Relaxed surfaces of CaPt5Si12 (C2/m)

Miller indices refer to the conventional cell with roughly a = 6.1 Å, b = 32.5 Å, c = 6.1 Å, beta = 90.1°. A slab's termination, or an adsorbate's site, needn't be the most stable one. Unless it was free, the lattice is the bulk crystal's, which may come from another functional.

A (111) slab (6 Ca, 30 Pt and 72 Si atoms), relaxed in r2SCAN with the first 38 atoms held:
108
Lattice="8.6111 0 0 -2.1598 16.4173 0 0 0 27.5244" pbc="T T F"
Ca 2.188 11.018 11.493
Si 0.015 5.504 11.771
Si 0.014 13.424 11.808
Si 4.362 13.423 11.813
Pt 2.188 14.73 11.983
Pt 6.493 14.73 11.983
Si 6.521 7.538 12.195
Si 0.014 16.036 12.153
Si 4.362 16.036 12.157
Ca 4.348 2.024 12.473
Si -0.891 10.074 12.594
Si 5.27 10.061 12.593
Si 3.198 5.363 12.901
Si 5.497 5.36 12.926
Pt 4.348 7.825 13.239
Pt 0.042 7.871 13.245
Si 1.269 2.651 13.781
Si 7.43 2.663 13.783
Pt 0.042 11.974 13.787
Pt 4.348 11.965 13.785
Si 6.498 13.146 13.922
Si 2.197 13.142 13.96
Si 0.069 5.203 14.054
Si 2.175 7.277 14.172
Si 2.197 15.751 14.304
Si 6.498 15.755 14.267
Pt 2.202 0.505 14.44
Pt 6.507 0.515 14.441
Si 0.975 9.829 14.445
Si 3.425 9.816 14.443
Pt 2.202 4.608 14.982
Pt 6.507 4.655 14.988
Si 5.358 7.12 15.301
Si 7.657 7.117 15.325
Si 3.135 2.406 15.633
Si 5.585 2.419 15.634
Ca 6.507 10.456 15.754
Si 4.334 4.942 16.031
Si 5.263 6.746 7.502
Si 2.282 0.437 7.803
Si 6.518 0.442 7.786
Si 2.137 8.179 7.838
Pt 2.235 15.549 7.894
Si 0.063 14.36 7.98
Si 4.41 14.382 7.98
Pt 6.551 15.611 8.028
Si 1.149 6.12 8.51
Si 1.003 10.566 8.52
Si 3.351 10.662 8.542
Ca 0.05 2.717 8.577
Si 7.375 6.211 8.61
Pt 4.257 8.544 8.997
Pt 0.036 8.437 9.104
Pt 0.066 12.544 9.517
Pt 4.321 12.592 9.521
Si 4.42 5.844 9.553
Si 2.188 13.782 9.643
Si 3.208 3.242 9.729
Si 5.502 3.22 9.731
Si 6.512 13.719 9.659
Si 6.411 8.046 9.904
Si 2.191 16.39 10.113
Si -0.917 10.432 10.204
Si 5.282 10.448 10.208
Si 0.05 0.01 10.258
Pt 2.216 1.139 10.271
Pt 6.492 1.12 10.266
Pt 2.174 5.237 10.658
Pt 6.507 5.189 10.716
Si 1.093 7.634 11.028
Si 3.396 7.613 11.018
Si 7.442 3.032 11.434
Si 1.261 3.055 11.423
Si 0.053 12.872 16.079
Si 4.313 12.864 16.08
Pt 6.47 14.146 16.142
Pt 2.192 14.142 16.162
Si 0.042 15.423 16.376
Si 4.314 15.441 16.393
Si 2.207 7.185 16.508
Ca 0.053 1.609 16.69
Si 0.948 9.546 16.806
Si 3.465 9.526 16.797
Si 1.233 4.976 17.186
Si 7.536 4.988 17.161
Pt -0.011 7.364 17.479
Pt 4.372 7.335 17.58
Si 3.204 2.027 18.033
Si 5.576 2.096 18.048
Pt 0.03 11.447 17.989
Pt 4.373 11.429 17.988
Si 2.212 12.668 18.218
Si 6.501 12.653 18.306
Si 4.381 4.827 18.374
Si 2.216 15.178 18.504
Si -0.91 9.325 18.643
Si 5.356 9.331 18.592
Si 6.507 15.033 18.594
Pt 0.002 16.304 18.555
Pt 4.41 16.337 18.572
Si 6.468 6.598 18.738
Si 2.357 6.46 18.999
Pt 2.215 3.997 19.094
Pt 6.537 4.097 19.126
Ca 2.195 9.537 19.438
Si 1.344 1.749 19.76
Si 7.378 1.791 19.774
Si 0.072 3.771 20.05

A (061) slab (6 Ca, 30 Pt and 72 Si atoms), relaxed in r2SCAN with the first 42 atoms held:
108
Lattice="6.0933 0 0 3.0799 24.4314 0 0 0 27.0997" pbc="T T F"
Pt 3.024 1.784 11.336
Si 4.562 24.195 11.374
Si 7.64 24.198 11.374
Pt 6.099 22.288 11.497
Si 6.087 8.366 11.556
Si 2.209 15.285 11.577
Si 3.859 11.648 12.057
Pt 6.082 10.765 12.272
Pt 6.088 15.002 12.457
Si 3.873 14.095 12.639
Ca 6.093 19.192 12.59
Si 1.71 7.074 12.693
Si 4.35 7.068 12.698
Si 3.051 17.677 12.863
Si 2.212 10.452 13.126
Pt 6.071 3.453 13.204
Si 1.482 1.519 13.339
Si 4.56 1.52 13.336
Si 4.558 21.951 13.381
Si 7.636 21.951 13.378
Pt 3.052 23.951 13.359
Pt 3.047 20.017 13.513
Si 6.906 13.018 13.591
Si 6.067 5.793 13.854
Si 4.768 16.402 14.019
Si 7.408 16.396 14.024
Ca 3.024 4.278 14.127
Si 5.245 9.375 14.078
Pt 3.03 8.468 14.26
Pt 3.036 12.706 14.445
Si 5.259 11.822 14.66
Si 6.908 8.186 15.14
Pt 3.019 1.182 15.22
Si 3.031 15.105 15.161
Si 4.558 23.704 15.344
Si 7.636 23.706 15.344
Si 4.551 19.666 15.42
Si 7.629 19.668 15.42
Pt 6.093 21.686 15.382
Pt 6.088 17.759 15.544
Si 6.076 3.836 15.602
Si 2.198 10.755 15.623
Si 6.106 13.02 7.796
Si 8.237 20.275 7.751
Si 4.008 16.36 8.087
Pt 6.135 15.339 8.442
Si 3.873 18.706 8.466
Pt 6.095 19.628 8.594
Ca 6.099 23.345 8.595
Si 1.782 11.577 8.705
Si 4.291 11.607 8.671
Si 3.073 22.276 8.805
Si 2.309 15.11 9.029
Si 1.766 1.782 9.192
Si 4.27 1.782 9.187
Pt 6.067 3.487 9.363
Pt 6.066 7.659 9.383
Si 6.934 17.554 9.363
Pt 6.06 0.153 9.455
Si 1.265 5.616 9.479
Si 4.782 5.616 9.493
Si 6.062 10.089 9.628
Ca 3.014 8.387 9.733
Si 4.699 20.974 10.007
Si 5.264 13.884 10.053
Si 7.511 20.942 10.073
Pt 3.044 13.052 10.249
Pt 3.049 17.288 10.414
Si 5.308 16.505 10.634
Si 6.917 12.689 11.096
Si 3.044 19.621 11.126
Pt 3.023 5.615 11.244
Si 1.465 3.691 11.297
Si 4.577 3.69 11.299
Si 3.808 6.949 16.08
Pt 6.07 6.179 16.296
Ca 6.083 14.582 16.34
Pt 6.073 10.448 16.502
Si 3.877 9.53 16.624
Si 1.625 2.514 16.662
Si 4.401 2.471 16.742
Si 3.046 13.163 16.917
Pt 3.06 23.325 17.204
Pt 3.04 19.289 17.295
Si 2.172 5.921 17.366
Si 4.627 17.462 17.426
Si 7.563 17.458 17.417
Si 4.482 21.39 17.414
Si 7.715 21.4 17.399
Pt 3.049 15.564 17.511
Si 6.802 8.376 17.693
Si 6.047 1.185 17.917
Pt 3.017 3.861 18.133
Si 4.775 11.912 18.095
Si 7.384 11.912 18.077
Ca 6.107 24.079 18.075
Si 5.249 4.762 18.243
Pt 2.979 8.114 18.273
Si 5.111 7.099 18.628
Si 0.862 3.193 18.948
Si 3.015 10.422 18.884
Pt 6.092 13.639 19.118
Pt 6.112 20.767 19.056
Si 4.763 15.621 19.231
Si 7.431 15.618 19.234
Pt 6.098 17.716 19.398
Si 4.248 19.343 19.504
Si 7.957 19.332 19.532

A (11-1) slab (6 Ca, 30 Pt and 72 Si atoms), relaxed in r2SCAN with the first 41 atoms held:
108
Lattice="8.5954 0 0 2.1559 16.4178 0 0 0 27.8297" pbc="T T F"
Si 4.3 6.635 11.746
Si 4.272 14.548 11.783
Si 8.607 14.549 11.778
Pt 2.142 15.853 11.953
Pt 6.44 15.853 11.953
Si 2.116 0.74 12.128
Si 6.451 0.74 12.123
Si 6.424 8.654 12.161
Ca 4.284 3.147 12.444
Si 3.353 11.183 12.574
Si 9.518 11.196 12.571
Si 1.138 6.479 12.861
Si 7.43 6.473 12.908
Pt 4.284 8.947 13.211
Pt 8.581 8.994 13.218
Si 1.197 3.784 13.767
Si 7.362 3.772 13.76
Pt 4.284 13.087 13.759
Pt 8.581 13.097 13.76
Si 2.137 14.268 13.893
Si 6.43 14.262 13.936
Si 4.268 6.333 14.025
Si 2.144 8.391 14.15
Si 8.576 0.462 14.239
Si 4.275 0.457 14.281
Pt 2.128 1.637 14.416
Pt 6.425 1.627 14.415
Si 5.214 10.94 14.408
Si 7.645 10.952 14.414
Pt 6.425 5.73 14.957
Pt 2.128 5.777 14.963
Si 5.274 8.245 15.314
Si 7.577 8.251 15.267
Si 3.058 3.542 15.601
Si 5.489 3.528 15.604
Ca 2.128 11.577 15.731
Si 8.583 6.07 16.014
Si 4.296 13.985 16.047
Si 8.555 13.984 16.051
Pt 2.128 15.289 16.222
Pt 6.425 15.289 16.222
Pt 4.119 0.083 7.936
Si 2.022 1.303 7.891
Si 4.245 15.188 7.919
Pt 10.741 16.383 8.055
Si 6.363 0.734 8.223
Si 2.314 6.302 8.211
Si 2.187 8.874 8.167
Si 7.728 11.679 8.45
Ca 8.648 4.047 8.608
Si 5.363 11.612 8.589
Pt 8.68 9.542 9.034
Pt 4.3 9.558 9.041
Si 4.496 7.166 9.069
Si 8.557 7.056 9.321
Si 3.065 4.36 9.489
Si 5.463 4.327 9.609
Pt 4.385 13.564 9.579
Pt 8.588 13.643 9.566
Si 6.499 14.803 9.646
Si 2.154 14.666 9.737
Si 6.499 8.875 9.769
Si 4.251 1.081 10.084
Si 9.588 11.527 10.147
Si 8.584 1.102 10.15
Pt 6.406 2.223 10.175
Pt 2.137 2.258 10.195
Si 3.345 11.483 10.182
Pt 6.398 6.337 10.596
Pt 2.145 6.273 10.749
Si 9.584 8.603 11.043
Si 3.272 8.805 11.012
Si 1.197 4.13 11.397
Si 7.349 4.165 11.384
Ca 6.476 11.93 11.559
Si 2.131 0.11 16.319
Si 6.417 0.145 16.354
Si 2.133 8.185 16.481
Ca 8.578 2.759 16.63
Si 7.673 10.59 16.781
Si 5.209 10.696 16.813
Si 5.407 6.122 17.119
Si 3.122 5.971 17.167
Pt 8.566 8.357 17.455
Pt 4.304 8.482 17.537
Si 3.086 2.964 18.003
Si 5.463 3.106 17.995
Pt 8.648 12.467 17.965
Pt 4.345 12.712 18.057
Si 2.087 13.74 18.268
Si 6.618 13.749 18.269
Si 8.551 5.912 18.43
Pt 2.127 0.774 18.627
Pt 6.486 1.011 18.577
Si 9.651 10.394 18.58
Si 3.434 10.536 18.569
Si 6.581 16.174 18.592
Si 10.642 16.106 18.671
Si 6.562 7.589 18.83
Pt 2.078 4.912 19.021
Pt 6.344 5.118 19.093
Si 2.783 7.415 19.331
Si 4.289 14.831 19.374
Ca 6.588 10.502 19.471
Si 1.134 2.789 19.62
Si 7.376 2.973 19.602
Si 4.176 5.507 19.896
Si 9.239 8.411 19.911
